Relaxed structures: amorphous Ge50Si17Se33

A learned potential made each cell by melting and quenching, and DFT then relaxed it at 0 K.

A cell of the glass, with its volume free (50 Ge, 33 Se and 17 Si atoms), relaxed in r2SCAN+rVV10:
100
Lattice="13.6076 0 0 0 13.6076 0 0 0 13.6076" pbc="T T T"
Ge 6.342 2.919 0.057
Ge 13.013 8.248 0.117
Ge 11.738 11.49 0.207
Ge 3.474 7.38 0.584
Ge 9.753 12.958 0.569
Ge 11.995 2.377 0.837
Se 2.529 5.128 0.842
Se 11.183 9.384 1.184
Ge 4.301 3.57 1.284
Se 7.411 6.91 1.297
Ge 3.736 11.433 1.426
Ge 0.07 12.556 1.364
Ge 2.886 1.548 1.539
Ge 8.289 2.781 1.466
Ge 1.415 8.519 1.502
Si 12.236 4.597 1.562
Ge 5.857 10.198 1.713
Ge 4.75 0.054 1.777
Ge 5.323 7.844 2.226
Si 8.347 5.006 2.282
Ge 1.582 10.842 2.439
Ge 12.789 0.877 2.623
Se 10.574 5.787 2.884
Ge 8.945 12.761 2.895
Ge 0.426 4.377 3.224
Ge 1.283 1.877 3.341
Ge 1.09 6.834 3.325
Ge 8.151 1.415 3.448
Si 5.094 3.84 3.537
Si 7.302 11.081 3.501
Ge 5.692 1.425 3.656
Se 8.448 9.193 4.104
Se 7.104 4.878 4.227
Se 12.953 8.088 4.429
Se 10.569 12.111 4.556
Si 11.648 0.511 4.668
Ge 4.809 8.08 4.653
Ge 1.795 11.202 4.839
Ge 9.942 2.193 4.922
Ge 10.905 4.461 4.944
Si 2.898 6.722 4.885
Si 1.488 0.156 5.201
Se 3.549 4.45 5.206
Ge 4.113 10.447 5.422
Si 6.084 11.834 5.426
Se 13.162 4.186 5.478
Ge 5.282 0.546 5.841
Si 0.562 9.28 5.958
Se 13.133 0.274 6.429
Se 10.124 6.031 6.53
Ge 6.173 7.405 6.576
Ge 8.409 8.785 6.583
Se 3.054 0.706 6.777
Se 1.996 7.541 6.865
Ge 6.571 2.421 7.043
Si 8.962 2.327 7.053
Se 7.509 11.178 7.098
Ge 5.975 4.953 7.325
Se 12.772 9.852 7.602
Se 3.834 10.438 7.822
Se 9.774 0.528 8.187
Ge 9.605 4.358 8.18
Ge 4.451 8.046 8.362
Ge 13.036 7.51 8.6
Se 4.169 4.824 8.917
Se 7.686 5.403 9.051
Se 4.824 0.066 9.245
Ge 6.08 10.987 9.246
Si 6.346 1.728 9.295
Se 12.945 3.247 9.291
Se 6.77 8.593 9.739
Se 1.115 13.312 9.921
Si 8.44 0.942 10.017
Si 10.982 4.036 10.114
Si 5.337 3.514 10.406
Se 1.088 8.346 10.375
Se 11.097 7.944 10.454
Ge 12.65 1.104 10.666
Se 8.473 12.348 10.696
Ge 4.482 8.917 10.774
Ge 9.249 2.755 11.37
Ge 4.287 0.413 11.539
Se 3.522 2.689 11.543
Si 12.913 9.081 11.513
Se 12.241 11.254 11.472
Si 11.268 5.868 11.573
Ge 7.147 4.25 11.787
Si 2.252 12.935 11.825
Ge 1.316 4.644 12.1
Se 4.388 6.838 12.062
Ge 7.457 6.727 12.249
Ge 0.051 2.411 12.635
Se 2.956 10.898 12.738
Ge 7.729 12.407 12.974
Ge 13.022 5.851 13.235
Se 9.7 5.968 13.177
Se 6.963 10.148 13.194
Ge 5.989 0.509 13.292
Ge 1.321 0.566 13.567
Ge 9.873 1.769 13.556

A cell of the glass, with its volume free (50 Ge, 33 Se and 17 Si atoms), relaxed in r2SCAN+rVV10:
100
Lattice="13.5412 0 0 0 13.5412 0 0 0 13.5412" pbc="T T T"
Se 1.573 12.394 0.1
Se 0.393 4.812 0.581
Ge 1.981 2.926 0.705
Si 10.493 5.723 0.731
Ge 4.07 4.466 0.937
Se 10.455 8.05 0.9
Ge 5.26 10.233 0.952
Ge 8.131 5.501 1.107
Ge 4.242 1.056 1.188
Ge 9.353 2.086 1.396
Se 0.405 9.079 1.414
Se 7.568 9.541 1.427
Ge 5.772 12.634 1.443
Ge 8.914 13.277 1.661
Ge 1.207 0.771 1.768
Ge 11.169 12.112 1.827
Ge 12.152 4.759 2.177
Si 7.727 3.526 2.341
Si 7.362 7.401 2.302
Se 5.484 2.932 2.525
Se 5.131 6.896 2.582
Ge 11.95 8.582 2.729
Ge 11.333 2.499 2.756
Ge 4.138 9.083 2.818
Ge 12.553 0.363 2.855
Se 2.996 0.422 3.248
Si 1.77 8.705 3.23
Se 7.24 12.861 3.349
Ge 10.731 10.518 3.671
Ge 12.505 6.503 3.931
Se 1.413 6.638 4.104
Se 8.563 7.473 4.199
Ge 8.233 9.953 4.339
Se 8.46 4.151 4.453
Se 1.261 10.453 4.595
Se 4.979 10.401 4.661
Si 10.271 2.784 4.857
Se 13.12 13.451 5.115
Se 0.336 3.536 5.394
Se 9.082 0.994 5.636
Ge 5.161 6.281 5.617
Ge 11.96 11.355 5.672
Si 3.096 10.205 5.98
Se 3.966 4.032 6.2
Ge 11.52 6.389 6.271
Ge 11.702 3.932 6.436
Ge 10.243 12.814 6.817
Si 1.809 4.417 6.946
Ge 3.63 8 6.874
Se 9.02 9.322 6.985
Se 2.866 12.137 7.197
Ge 9.27 6.918 7.347
Ge 6.932 6.05 7.475
Ge 13.525 10.272 7.481
Se 7.125 3.594 7.696
Ge 13.04 7.709 7.725
Se 6.552 0.22 7.763
Ge 1.742 6.649 7.876
Ge 5.102 11.832 8.182
Se 11.88 0.602 8.268
Ge 8.239 12.199 8.294
Se 1.549 2.724 8.545
Ge 4.584 2.893 8.601
Si 7.447 9.865 8.639
Ge 11.125 3.09 8.691
Ge 5.143 8.879 8.67
Si 8.751 3.304 9.288
Se 11.75 10.654 9.459
Ge 5.883 6.766 9.598
Ge 9.764 7.128 9.737
Ge 12.185 6.887 9.897
Ge 4.4 4.94 10.115
Si 2.259 5.947 10.136
Si 11.35 12.809 10.056
Ge 12.314 4.427 10.429
Si 1.081 3.926 10.464
Se 1.839 9.767 10.466
Si 4.133 9.991 10.584
Se 9.099 12.833 10.572
Ge 8.469 9.002 10.729
Se 4.726 12.178 10.656
Ge 8.895 5.13 10.835
Ge 8.203 2.003 11.225
Ge 1.519 13.206 11.213
Se 5.801 1.95 11.485
Si 1.651 7.717 11.531
Si 6.673 7.664 11.659
Se 12.523 0.037 11.848
Se 2.072 2.273 11.839
Ge 11.809 9.627 11.858
Si 5.178 4.106 12.235
Ge 10.725 4.404 12.272
Ge 12.917 7.406 12.257
Ge 7.118 5.487 12.469
Si 4.841 8.869 12.513
Ge 9.46 10.574 12.457
Ge 10.196 2.029 12.676
Se 3.145 7.525 13.302
Se 7.507 12.782 13.319
Ge 12.754 11.484 13.386

A cell of the glass, with its volume free (50 Ge, 33 Se and 17 Si atoms), relaxed in r2SCAN+rVV10:
100
Lattice="13.4991 0 0 0 13.4991 0 0 0 13.4991" pbc="T T T"
Ge 1.407 2.551 0.167
Se 8.754 2.858 0.535
Ge 9.754 13.04 0.772
Ge 10.754 6.131 0.918
Se 4.651 0.115 1.073
Si 10.79 3.766 1.095
Si 8.656 7.186 1.11
Si 6.609 12.434 1.319
Ge 10.069 10.578 1.686
Ge 0.745 10.39 1.834
Ge 4.006 4.957 1.864
Ge 4.484 7.383 1.978
Ge 1.122 12.908 2.2
Ge 0.966 6.674 2.269
Ge 12.166 7.24 2.544
Se 6.219 10.458 2.451
Ge 7.816 2.345 2.696
Ge 1.537 2.495 2.701
Ge 2.416 8.625 2.662
Si 12.095 9.624 2.741
Se 12.171 13.376 2.674
Se 8.041 13.423 2.876
Ge 5.489 3.312 2.975
Si 2.015 4.779 3.206
Si 8.364 9.965 3.251
Ge 11.175 3.621 3.432
Ge 8.049 7.635 3.354
Ge 12.889 1.923 3.701
Ge 3.688 1.795 3.847
Si 5.795 7.148 3.979
Se 4.209 12.972 4.102
Ge 11.427 5.872 4.417
Ge 9.245 2.787 4.704
Si 5.91 4.892 4.738
Se 2.754 9.44 4.927
Se 12.313 9.331 5.02
Si 9.274 6.575 5.076
Se 2.21 5.673 5.308
Ge 8.663 10.366 5.565
Si 8.051 4.691 5.711
Ge 4.832 8.526 5.784
Se 0.542 12.958 5.863
Ge 12.797 1.579 6.089
Si 4.02 4.496 6.081
Ge 10.33 0.985 6.165
Se 3.354 2.294 6.214
Ge 5.278 12.728 6.225
Ge 6.354 10.518 6.336
Se 6.902 0.97 6.503
Se 12.177 5.128 6.627
Ge 10.156 11.997 6.593
Ge 9.105 8.202 6.819
Ge 12.514 11.048 6.775
Ge 0.838 3.303 7.301
Se 1.093 8.151 7.874
Se 7.798 4.82 7.978
Si 4.901 7.295 7.968
Si 7.312 7.088 8.118
Ge 1.408 13.211 8.118
Se 4.13 5.127 8.233
Si 12.833 6.725 8.158
Ge 3.808 12.737 8.184
Se 9.885 1.868 8.362
Si 7.958 0.633 8.561
Ge 10.833 7.995 8.621
Se 3.601 10.409 8.599
Si 8.845 11.959 8.639
Se 6.943 10.634 8.695
Ge 1.031 1.794 9.387
Se 0.301 5.196 9.656
Ge 0.1 11.826 9.694
Ge 11.776 10.054 9.764
Ge 4.599 0.487 10.193
Se 3.243 2.464 10.18
Se 6.768 1.534 10.29
Ge 4.031 7.805 10.278
Ge 1.487 8.072 10.322
Se 10.032 4.437 10.406
Se 7.603 7.332 10.401
Ge 2.044 10.468 10.423
Si 9.815 6.727 10.457
Se 9.973 11.455 10.587
Ge 0.025 0.317 11.155
Ge 12.171 4.845 11.409
Ge 5.575 9.465 11.533
Ge 12.853 8.762 11.625
Se 4.415 5.652 11.715
Se 11.436 1.141 11.938
Ge 11.36 6.99 12.255
Ge 3.739 13.06 12.405
Se 3.435 10.624 12.485
Se 7.636 12.348 12.88
Ge 12.507 3.003 13.039
Se 13.38 10.593 13.046
Ge 1.437 0.125 13.168
Ge 5.44 7.488 13.2
Ge 2.764 4.666 13.277
Se 1.243 6.522 13.372
Se 9.116 9.123 13.446
Se 7.197 5.865 13.493

A cell of the glass, with its volume free (50 Ge, 33 Se and 17 Si atoms), relaxed in r2SCAN+rVV10:
100
Lattice="13.5026 0 0 0 13.5026 0 0 0 13.5026" pbc="T T T"
Se 9.7 1.623 0.195
Ge 9.323 4.925 0.197
Si 9.098 10.284 0.533
Si 7.867 3.096 0.574
Ge 12.944 3.432 0.722
Se 7.489 11.944 0.711
Ge 7.894 6.708 0.925
Se 10.944 11.657 1.014
Si 9.3 13.199 1.347
Ge 11.712 7.52 1.398
Si 11.239 5.037 1.605
Se 4.521 5.64 1.844
Ge 9.374 8.371 1.891
Ge 2.47 11.19 1.959
Se 4.997 0.46 2.285
Se 1.356 4.221 2.266
Ge 0.683 6.87 2.289
Se 12.472 1.071 2.528
Ge 6.735 5.621 2.74
Se 0.372 10.249 2.683
Se 7.352 3.28 2.789
Se 4.248 9.689 2.949
Ge 3.202 7.32 2.968
Si 2.973 13.285 2.993
Se 8.944 0.41 3.499
Ge 1.034 1.093 3.701
Ge 10.638 4.237 3.847
Ge 10.911 1.8 4.288
Ge 8.922 8.223 4.276
Si 1.198 3.408 4.41
Se 8.1 10.494 4.562
Ge 10.32 11.843 4.589
Ge 13.444 6.708 4.73
Ge 7.299 6.496 4.974
Ge 0.497 10.577 5.048
Se 4.934 2.802 5.065
Ge 3.66 6.484 5.233
Ge 11.209 7.713 5.236
Ge 3.251 12.618 5.237
Ge 12.712 4.423 5.256
Ge 4.322 10.342 5.4
Si 3.173 4.16 5.475
Se 6.499 13.268 5.478
Si 9.074 5.014 5.581
Se 0.757 12.965 5.662
Se 11.86 9.912 6.033
Ge 5.569 7.66 6.348
Ge 4.547 0.797 6.363
Se 8.403 2.996 6.361
Ge 1.655 7.263 6.411
Ge 2.224 9.594 6.468
Ge 6.581 11.033 6.575
Ge 11.752 0.993 6.697
Se 9.853 12.927 6.835
Se 10.293 6.273 7.227
Ge 12.07 4.537 7.631
Si 2.87 4.176 7.763
Se 1.349 2.426 8.001
Se 8.999 9.769 8.246
Se 5.876 6.372 8.418
Ge 7.289 3.175 8.53
Ge 11.007 11.328 8.47
Ge 10.934 2.519 8.608
Ge 2.014 6.278 8.582
Si 4.715 1.11 8.712
Ge 1.997 10.562 8.757
Se 6.996 0.678 8.899
Ge 4.854 3.485 8.903
Se 4.352 9.605 9.234
Se 0.204 9.069 9.45
Ge 13.466 5.369 9.504
Ge 0.927 12.725 9.583
Ge 4.047 7.139 9.785
Si 0.67 3.139 10.153
Ge 9.111 3.211 10.207
Ge 3.126 0.248 10.27
Si 8.553 10.705 10.256
Se 9.939 12.475 10.538
Se 12.335 1.892 10.623
Se 8.469 7.143 10.863
Ge 5.936 10.717 10.959
Ge 8.064 1.095 11.335
Ge 4.516 3.88 11.306
Si 12.109 6.105 11.337
Si 2.593 2.372 11.359
Si 9.846 5.251 11.403
Si 0.177 9.495 11.67
Ge 9.553 9.255 11.868
Se 0.441 11.839 12.026
Ge 4.289 12.372 11.96
Ge 4.078 6.211 12.143
Ge 6.206 2.441 12.437
Ge 11.759 8.229 12.415
Ge 6.45 7.011 12.478
Se 0.296 5.415 12.739
Se 2.124 8.838 12.711
Se 5.967 9.333 12.923
Si 2.5 11.093 13.006
Ge 4.623 0.81 13.456
Se 2.307 1.587 13.5

A cell of the glass, with its volume free (50 Ge, 33 Se and 17 Si atoms), relaxed in r2SCAN+rVV10:
100
Lattice="13.5441 0 0 0 13.5441 0 0 0 13.5441" pbc="T T T"
Ge 7.52 6.846 0.216
Si 3.995 7.689 0.282
Si 11.365 11.755 0.357
Ge 7.367 9.311 0.685
Se 1.395 10.826 0.672
Ge 3.596 11.752 0.708
Si 13.267 2.708 0.961
Ge 3.128 0.633 1.123
Se 2.065 7.158 1.298
Ge 5.021 9.632 1.302
Ge 5.411 3.774 1.353
Si 7.761 3.526 1.624
Se 11.263 1.921 1.729
Ge 8.019 0.07 1.925
Ge 10.846 8.326 1.982
Ge 8.576 5.738 2.114
Ge 11.064 5.844 2.327
Ge 9.943 12.075 2.314
Se 1.186 3.577 2.506
Ge 8.949 9.821 2.556
Se 12.596 9.696 2.989
Se 6.219 12.4 2.982
Ge 2.23 1.529 3.259
Se 8.208 1.999 3.31
Ge 5.118 8.412 3.419
Se 0.486 13.411 3.459
Ge 2.75 7.651 3.619
Si 12.056 1.041 3.689
Ge 5.004 3.854 3.813
Ge 7.133 6.964 3.795
Se 3.122 5.308 4.407
Se 10.688 12.894 4.435
Se 13.521 6.667 4.631
Si 8.485 8.764 4.645
Si 5.416 13.403 4.876
Ge 4.065 1.879 4.951
Ge 11.16 5.662 4.953
Si 12.534 8.729 4.997
Se 12.052 2.705 5.219
Ge 6.552 5.117 5.296
Si 5.169 9.807 5.33
Se 3.88 11.747 5.289
Se 8.729 4.3 5.574
Se 10.423 8.195 5.947
Se 0.135 10.402 6.083
Se 7.298 9.936 6.25
Ge 0.283 1.47 6.423
Se 7.076 0.057 6.47
Ge 1.692 5.773 6.575
Ge 3.925 2.853 7.314
Ge 4.073 9.027 7.308
Ge 5.375 4.921 7.406
Ge 1.459 3.472 7.545
Ge 9.488 2.946 7.601
Ge 3.751 6.659 7.749
Ge 1.546 9.37 7.701
Se 10.994 4.959 8.067
Se 0.264 7.289 8.05
Se 2.841 13.243 8.381
Ge 12.543 0.79 8.479
Si 6.217 12.935 8.529
Ge 5.223 10.591 8.873
Se 11.928 12.047 8.957
Ge 4.635 1.207 9.063
Si 6.517 4.982 9.519
Se 8.308 12.929 9.489
Se 7.941 3.279 9.654
Se 7.728 7.074 9.657
Ge 1.093 0.505 9.761
Se 11.198 8.784 9.775
Si 11.858 3.901 9.869
Ge 0.697 3.967 9.862
Se 1.236 10.002 10.147
Se 11.146 1.809 10.218
Ge 0.999 6.363 10.211
Ge 3.414 6.586 10.171
Ge 6.361 9.029 10.526
Ge 3.556 10.541 10.646
Ge 0.024 12.08 10.713
Ge 4.173 2.498 11.227
Si 4.821 4.879 11.162
Ge 12.459 7.212 11.165
Ge 1.742 2.246 11.301
Ge 4.184 8.402 11.561
Si 9.925 8.962 11.661
Ge 11.133 5.19 11.757
Si 8.181 12.6 11.774
Ge 9.032 6.725 11.867
Se 4.062 12.428 11.945
Ge 7.936 10.224 12.015
Se 10.373 13.081 12.294
Se 13.332 8.552 12.882
Se 8.49 2.868 13.079
Si 0.018 12.362 13.191
Ge 7.196 0.784 13.255
Ge 1.019 1.059 13.352
Ge 5.341 5.746 13.429
Ge 4.93 1.799 13.504
Se 12.91 4.765 13.477
Si 11.311 9.413 13.458

A cell of the glass, with its volume free (50 Ge, 33 Se and 17 Si atoms), relaxed in r2SCAN+rVV10:
100
Lattice="13.543 0 0 0 13.543 0 0 0 13.543" pbc="T T T"
Ge 5.172 2.607 0.342
Ge 11.035 2.947 0.443
Se 2.668 9.079 0.527
Ge 1.06 2.197 0.556
Ge 10.121 7.35 0.622
Ge 5.051 9.729 0.604
Ge 3.275 1.153 0.95
Se 1.198 4.597 1.082
Ge 9.673 4.898 1.121
Ge 1.632 11.283 1.233
Si 11.797 12.744 1.303
Se 4.665 6.116 1.401
Si 6.192 7.803 1.514
Ge 12.534 1.491 1.793
Ge 7.307 12.891 1.851
Si 5.637 4.143 2.139
Si 12.701 8.484 2.216
Ge 5.207 11.524 2.271
Se 10.433 8.818 2.52
Ge 3.172 12.793 2.475
Ge 8.033 4.119 2.845
Se 0.419 10.278 3.084
Ge 11.56 11.481 3.542
Se 6.83 8.418 3.62
Se 4.072 3.659 3.75
Se 11.856 5.218 3.696
Si 6.786 0.731 3.762
Se 8.733 2.02 3.769
Se 1.949 6.466 3.791
Si 13.286 7.038 3.896
Ge 0.111 1.252 4.074
Ge 5.04 9.919 4.215
Se 8.812 11.296 4.164
Ge 2.552 0.402 4.509
Se 8.132 5.677 4.652
Ge 4.778 1.586 4.763
Ge 3.3 8.112 4.969
Si 10.293 5.677 5.322
Se 0.335 3.235 5.376
Se 12.392 13.028 5.364
Ge 7.228 12.593 5.491
Se 13.023 8.38 5.692
Se 4.772 6.264 5.788
Ge 9.727 10.177 6.114
Se 2.357 12.126 6.096
Ge 10.754 7.898 6.192
Ge 5.725 10.74 6.495
Se 10.006 4.035 6.906
Ge 1.022 1.597 7.068
Ge 10.772 12.242 7.131
Ge 4.747 1.726 7.241
Se 2.345 8.667 7.172
Ge 2.847 5.558 7.424
Ge 7.766 9.645 7.438
Ge 4.243 12.641 7.482
Ge 8.462 13.042 7.622
Si 5.514 7.197 7.791
Se 7.755 7.278 7.901
Ge 2.807 2.978 8.132
Si 4.366 9.214 8.072
Se 6.603 2.918 8.237
Si 11.774 3.876 8.321
Se 13.2 5.635 8.425
Se 12.58 1.784 8.504
Ge 11.568 7.443 8.514
Se 4.52 5.83 9.249
Ge 8.395 11.111 9.225
Ge 7.849 1.208 9.263
Se 0.871 12.314 9.432
Ge 10.822 11.419 9.453
Si 3.178 12.11 9.584
Ge 12.038 9.364 9.967
Se 10.604 4.061 10.384
Ge 3.77 9.891 10.362
Se 10.296 7.699 10.506
Ge 3.016 2.524 10.598
Ge 9.768 1.735 10.711
Ge 4.104 0.345 10.818
Ge 11.226 13.261 11.025
Ge 6.526 0.29 11.206
Se 1.93 6.6 11.296
Ge 7.269 11.513 11.33
Se 6.769 7.844 11.418
Si 0.064 13.333 11.368
Ge 0.766 2.08 11.668
Si 2.005 8.824 11.755
Si 5.675 9.828 11.836
Ge 12.432 3.708 12.018
Se 4.423 3.905 11.991
Ge 13.272 9.605 12.055
Ge 0.163 5.72 12.76
Se 7.952 4.993 12.914
Se 3.423 12.918 12.861
Ge 9.142 1.596 13.114
Se 8.89 10.972 13.059
Ge 13.38 11.817 13.234
Si 10.146 12.924 13.186
Si 7.798 7.228 13.38
Si 6.853 0.986 13.529
Ge 12.5 7.753 13.484
